Relaxed structures: F-43m ScPtSb(110) on I4/mmm Ca4Sb2O(001)

3 cells of ScPtSb(110) on 4 of Ca4Sb2O(001), with [001] along [1-10]; the film is strained by +4.4% and −1.6% in the plane and −1.3% along its normal. The learned potential PET-MAD placed the film on the substrate, for up to three pairs of terminations. DFT then relaxed up to 6 Å on each side of the interface, with the rest of the substrate held and the rest of the film rigid, and the same atoms of each slab alone.

The interface (48 Ca, 12 O, 30 Pt, 54 Sb and 30 Sc atoms), relaxed in r2SCAN+rVV10:
174
Lattice="4.679 4.679 0 -9.358 9.358 0 0 0 57.6" pbc="T T F"
Ca 0 0 6.825
Ca -4.679 4.679 6.825
Ca 0 4.679 6.825
Ca -4.679 9.357 6.825
Sb 2.336 2.341 7.061
Sb -2.343 7.02 7.061
Sb 2.336 7.02 7.061
Sb -2.343 11.699 7.061
O 0 4.677 9.294
O 4.679 4.677 9.294
O -4.679 9.356 9.294
O 0 9.356 9.294
Ca 0.001 2.338 9.351
Ca -2.341 4.676 9.35
Ca 2.338 4.676 9.35
Ca -4.678 7.017 9.351
Ca 0.001 7.017 9.351
Ca -7.02 9.355 9.35
Ca -2.341 9.355 9.35
Ca -4.678 11.696 9.351
Sb -2.339 2.34 11.618
Sb 2.339 2.339 11.618
Sb -7.018 7.018 11.618
Sb -2.339 7.019 11.618
Ca 0 0 12.04
Ca -4.679 4.679 12.04
Ca 0 4.679 12.04
Ca -4.679 9.358 12.04
Ca -2.339 2.34 14.794
Ca 2.339 2.339 14.794
Ca -7.019 7.019 14.794
Ca -2.339 7.019 14.794
Sb 0 0 15.216
Sb -4.679 4.679 15.216
Sb 0 4.679 15.216
Sb -4.679 9.358 15.216
O -2.339 2.34 17.48
Ca 0 2.339 17.48
O 2.339 2.339 17.48
Ca -2.339 4.679 17.48
Ca 2.339 4.679 17.48
O -7.018 7.018 17.48
Ca -4.679 7.019 17.48
O -2.339 7.019 17.48
Ca 0 7.019 17.48
Ca -7.019 9.358 17.48
Ca -2.34 9.358 17.48
Ca -4.679 11.697 17.48
Sb 0 0 19.744
Sb -4.679 4.679 19.744
Sb 0 4.679 19.744
Sb -4.679 9.358 19.744
Ca -2.339 2.34 20.167
Ca 2.339 2.339 20.167
Ca -7.018 7.018 20.167
Ca -2.339 7.019 20.167
Ca 0 0 22.921
Ca -4.679 4.679 22.921
Ca 0 4.679 22.921
Ca -4.679 9.358 22.921
Sb -2.339 2.34 23.343
Sb 2.339 2.339 23.343
Sb -7.018 7.018 23.343
Sb -2.339 7.019 23.343
Ca -0.008 2.343 25.532
Ca -2.338 4.671 25.531
O -0.027 4.653 25.476
Ca 2.334 4.682 25.53
Ca 0.001 7.015 25.531
O 0.015 0.021 25.564
O -4.66 4.694 25.556
Ca -4.71 6.993 25.591
Ca -7.043 9.326 25.588
O -4.728 9.311 25.636
Ca -2.35 9.342 25.659
Ca -4.697 11.686 25.658
Sb 2.255 6.934 27.737
Sb 2.374 2.52 27.925
Sb -2.167 7.055 27.921
Sb -2.483 11.554 27.928
Ca -0.097 4.586 28.115
Ca 0.01 0.213 28.189
Ca -4.464 4.687 28.206
Ca -4.847 9.196 28.227
Pt 1.718 3.259 30.635
Sc 1.372 6.076 30.638
Pt -1.437 6.433 30.63
Sb -4.332 6.588 30.791
Sc -2.058 9.051 30.754
Sb -7.478 9.724 30.79
Sc -5.022 12 30.757
Sb -1.079 3.632 30.865
Pt -4.737 9.325 31.056
Sc 0.419 1.999 32.901
Sb 2.72 4.318 32.889
Sc -2.706 5.127 32.901
Sb -0.387 7.429 32.889
Pt 2.317 7.023 33.005
Sc -5.939 8.127 33.027
Pt -0.841 10.096 33.009
Pt -3.972 13.223 33.009
Sb -3.517 10.548 33.055
Pt 1.538 3.141 35.138
Sc 1.147 5.854 35.138
Pt -1.566 6.247 35.138
Sb -1.191 3.517 35.163
Sb -4.306 6.61 35.171
Sc -1.98 8.937 35.183
Pt -4.72 9.345 35.203
Sb -7.457 9.759 35.17
Sc -5.129 12.084 35.183
Sc 0.364 1.953 37.374
Sb 2.702 4.289 37.373
Sc -2.756 5.073 37.374
Pt 2.315 7.023 37.375
Sb -0.417 7.409 37.373
Sc -5.875 8.192 37.374
Pt -0.804 10.142 37.375
Sb -3.537 10.528 37.373
Pt -3.924 13.262 37.375
Pt 1.535 3.124 39.587
Sb -1.197 3.509 39.585
Sc 1.143 5.852 39.586
Pt -1.584 6.243 39.587
Sb -4.316 6.629 39.585
Sc -1.976 8.972 39.586
Pt -4.704 9.363 39.587
Sb -7.436 9.748 39.585
Sc -5.095 12.091 39.586
Sc 0.364 1.953 41.799
Sb 2.702 4.289 41.798
Sc -2.756 5.073 41.799
Pt 2.315 7.023 41.799
Sb -0.417 7.409 41.798
Sc -5.875 8.192 41.799
Pt -0.804 10.142 41.799
Sb -3.537 10.528 41.798
Pt -3.924 13.262 41.799
Pt 1.535 3.124 44.011
Sb -1.197 3.509 44.01
Sc 1.143 5.852 44.011
Pt -1.584 6.243 44.011
Sb -4.316 6.629 44.01
Sc -1.976 8.972 44.011
Pt -4.704 9.363 44.011
Sb -7.436 9.748 44.01
Sc -5.095 12.091 44.011
Sc 0.364 1.953 46.223
Sb 2.702 4.289 46.222
Sc -2.756 5.073 46.223
Pt 2.315 7.023 46.224
Sb -0.417 7.409 46.222
Sc -5.875 8.192 46.223
Pt -0.804 10.142 46.224
Sb -3.537 10.528 46.222
Pt -3.924 13.262 46.224
Pt 1.523 3.114 48.442
Sb -1.181 3.528 48.416
Pt -1.597 6.234 48.442
Sb -4.3 6.647 48.416
Pt -4.716 9.353 48.442
Sb -7.419 9.766 48.416
Sc 1.123 5.833 48.451
Sc -1.996 8.952 48.451
Sc -5.115 12.071 48.451
Pt 2.278 6.984 50.445
Pt -0.841 10.103 50.445
Pt -3.961 13.222 50.445
Sc 0.304 1.895 50.548
Sc -2.815 5.014 50.548
Sc -5.934 8.133 50.548
Sb 2.663 4.246 50.818
Sb -0.456 7.365 50.818
Sb -3.575 10.485 50.818

The strained slab of F-43m ScPtSb(110) alone (30 Pt, 30 Sb and 30 Sc atoms), relaxed in r2SCAN+rVV10:
90
Lattice="4.679 4.679 0 -9.358 9.358 0 0 0 33.6" pbc="T T F"
Sb -1.295 3.418 6.702
Sb -4.415 6.537 6.702
Sb -7.534 9.656 6.702
Sc 1.04 5.754 6.942
Sc -2.079 8.873 6.942
Sc -5.199 11.993 6.942
Pt 1.473 3.068 7.081
Pt -1.646 6.187 7.081
Pt -4.765 9.306 7.081
Sc 0.296 1.891 9.035
Sc -2.823 5.01 9.035
Sc -5.942 8.13 9.035
Sb 2.679 4.274 9.085
Pt 2.232 6.946 9.081
Sb -0.44 7.393 9.085
Pt -0.887 10.066 9.081
Sb -3.56 10.512 9.085
Pt -4.007 13.185 9.081
Pt 1.492 3.087 11.28
Sb -1.242 3.473 11.26
Sc 1.09 5.804 11.278
Pt -1.628 6.206 11.28
Sb -4.361 6.592 11.26
Sc -2.029 8.924 11.278
Pt -4.747 9.325 11.28
Sb -7.48 9.711 11.26
Sc -5.148 12.043 11.278
Sc 0.322 1.918 13.478
Sb 2.66 4.254 13.477
Sc -2.797 5.038 13.478
Pt 2.273 6.988 13.479
Sb -0.459 7.373 13.477
Sc -5.917 8.157 13.478
Pt -0.846 10.107 13.479
Sb -3.578 10.493 13.477
Pt -3.965 13.227 13.479
Pt 1.494 3.089 15.691
Sb -1.239 3.474 15.689
Sc 1.102 5.817 15.69
Pt -1.626 6.208 15.691
Sb -4.358 6.594 15.689
Sc -2.017 8.937 15.69
Pt -4.745 9.328 15.691
Sb -7.477 9.713 15.689
Sc -5.137 12.056 15.69
Sc 0.322 1.918 17.902
Sb 2.66 4.254 17.902
Sc -2.797 5.038 17.902
Pt 2.273 6.988 17.903
Sb -0.459 7.373 17.902
Sc -5.917 8.157 17.902
Pt -0.846 10.107 17.903
Sb -3.578 10.493 17.902
Pt -3.965 13.227 17.903
Pt 1.494 3.089 20.115
Sb -1.239 3.474 20.114
Sc 1.102 5.817 20.115
Pt -1.626 6.208 20.115
Sb -4.358 6.594 20.114
Sc -2.017 8.937 20.115
Pt -4.745 9.328 20.115
Sb -7.477 9.713 20.114
Sc -5.137 12.056 20.115
Sc 0.322 1.918 22.327
Sb 2.66 4.254 22.326
Sc -2.797 5.038 22.327
Pt 2.273 6.988 22.328
Sb -0.459 7.373 22.326
Sc -5.917 8.157 22.327
Pt -0.846 10.107 22.328
Sb -3.578 10.493 22.326
Pt -3.965 13.227 22.328
Pt 1.481 3.079 24.546
Sb -1.222 3.493 24.52
Pt -1.638 6.199 24.546
Sb -4.341 6.612 24.52
Pt -4.757 9.318 24.546
Sb -7.461 9.731 24.52
Sc 1.082 5.798 24.555
Sc -2.037 8.917 24.555
Sc -5.157 12.036 24.555
Pt 2.236 6.949 26.549
Pt -0.883 10.068 26.549
Pt -4.002 13.187 26.549
Sc 0.263 1.86 26.652
Sc -2.857 4.979 26.652
Sc -5.976 8.098 26.652
Sb 2.622 4.211 26.922
Sb -0.498 7.33 26.922
Sb -3.617 10.45 26.922
